Relaxed structures: In0.25Ga0.75Sb/In0.0625Ga0.9375As0.25Sb0.75 on In0.125Al0.875Sb(001)

Each layer is strained to the substrate's lattice, and an alloy is one quasirandom cell.

Bulk In0.0625Ga0.9375As0.25Sb0.75, strained in its (001) plane (4 As, 15 Ga, 1 In and 12 Sb atoms), relaxed in r2SCAN+rVV10:
32
Lattice="8.7823 0 0 0 8.7823 0 0 0 11.691" pbc="T T T"
Ga 0.134 4.406 0.801
Ga 4.267 4.389 0.779
In 0.11 8.77 0.849
Ga 4.281 8.781 0.817
As 2.221 4.402 2.222
Sb 6.572 4.404 2.204
As 2.312 8.772 2.313
Sb 6.48 8.768 2.282
Ga 2.232 2.214 3.547
Ga 2.3 6.572 3.617
Ga 6.568 2.198 3.695
Ga 6.463 6.584 3.761
Sb 0.046 2.18 5.084
Sb 4.357 2.205 5.126
Sb 0.028 6.598 5.078
As 4.343 6.588 5.108
Ga 0.017 4.396 6.545
Ga 4.365 4.5 6.481
Ga 4.287 8.687 6.549
Ga 0.115 8.772 6.614
Sb 2.218 4.407 7.994
Sb 6.557 4.411 7.992
As 2.212 8.761 7.995
Sb 6.58 8.761 8.011
Ga 2.225 2.103 9.374
Ga 2.209 6.674 9.395
Ga 6.552 2.203 9.498
Ga 6.569 6.577 9.532
Sb 0.045 2.259 10.908
Sb 0.049 6.524 10.914
Sb 4.337 2.173 10.982
Sb 4.335 6.606 10.986

A superlattice of the two layers (7 As, 39 Ga, 9 In and 41 Sb atoms), relaxed in r2SCAN:
96
Lattice="8.7823 0 0 0 8.7823 0 0 0 36.1928" pbc="T T T"
Ga 4.422 8.677 0.705
Ga 8.767 4.399 0.783
Ga 4.405 4.495 0.758
In 8.764 8.778 0.78
Sb 2.2 4.417 2.215
Sb 6.578 4.404 2.335
Sb 2.313 8.755 2.269
Sb 6.485 8.769 2.398
In 2.231 2.211 3.905
Ga 6.543 2.21 3.896
Ga 6.573 6.571 3.893
In 2.201 6.57 3.96
Sb 8.69 2.191 5.483
Sb 4.504 6.573 5.524
Sb 8.663 6.589 5.505
Sb 4.478 2.205 5.552
Ga 4.439 4.404 7.025
Ga 8.725 4.394 7.006
Ga 4.441 8.765 7.027
Ga 8.726 8.777 7.008
Sb 2.2 4.466 8.449
Sb 2.188 8.7 8.463
Sb 6.59 0.003 8.588
Sb 6.574 4.386 8.573
In 2.209 2.199 10.091
Ga 6.57 2.204 10.075
Ga 2.21 6.573 10.062
Ga 6.577 6.577 10.065
Sb 8.763 6.512 11.547
Sb 8.666 2.275 11.641
Sb 4.418 6.597 11.613
Sb 4.505 2.177 11.702
Ga 4.452 4.407 13.138
Ga 8.699 4.419 13.168
Ga 4.473 8.759 13.205
In 8.711 8.758 13.21
Sb 2.199 4.388 14.513
Sb 2.292 0.005 14.665
Sb 6.553 4.415 14.79
Sb 6.501 8.765 14.934
In 2.21 2.252 16.287
In 2.232 6.532 16.268
Ga 6.543 2.244 16.384
Ga 6.532 6.541 16.41
Sb 8.723 2.298 17.911
Sb 8.737 6.484 17.869
Sb 4.422 2.225 17.984
Sb 4.416 6.56 17.999
Ga 4.313 0.004 19.458
Ga 0.075 4.418 19.508
Ga 4.319 4.389 19.516
In 0.092 8.757 19.471
As 2.212 4.407 20.878
As 2.312 8.771 20.928
Sb 6.575 4.407 20.967
Sb 6.489 8.765 20.961
Ga 2.228 2.209 22.195
Ga 2.298 6.581 22.273
Ga 6.574 2.18 22.4
Ga 6.462 6.602 22.47
Sb 0.059 2.175 23.763
Sb 4.344 2.199 23.797
Sb 0.038 6.607 23.757
As 4.332 6.597 23.789
Ga 0.024 4.398 25.217
Ga 4.359 4.5 25.155
Ga 4.279 8.691 25.228
Ga 0.125 8.774 25.29
Sb 2.217 4.409 26.677
Sb 6.56 4.413 26.665
As 2.21 8.763 26.669
Sb 6.585 8.764 26.677
Ga 2.223 2.097 28.045
Ga 2.207 6.685 28.067
Ga 6.557 2.2 28.169
Ga 6.576 6.585 28.204
Sb 0.053 2.25 29.587
Sb 4.334 2.159 29.643
Sb 0.057 6.536 29.594
Sb 4.333 6.623 29.646
Ga 4.255 4.39 31.088
Ga 4.285 0 31.199
Ga 0.153 4.406 31.151
In 0.118 8.772 31.243
Sb 6.552 4.405 32.478
As 2.251 4.4 32.576
As 2.323 8.772 32.718
Sb 6.481 8.768 32.671
Ga 2.261 2.235 33.94
Ga 6.555 2.253 34.01
Ga 2.33 6.549 34.011
Ga 6.45 6.528 34.08
Sb 0.018 2.289 35.39
Sb 0 6.495 35.385
Sb 4.403 2.227 35.523
As 4.395 6.552 35.505
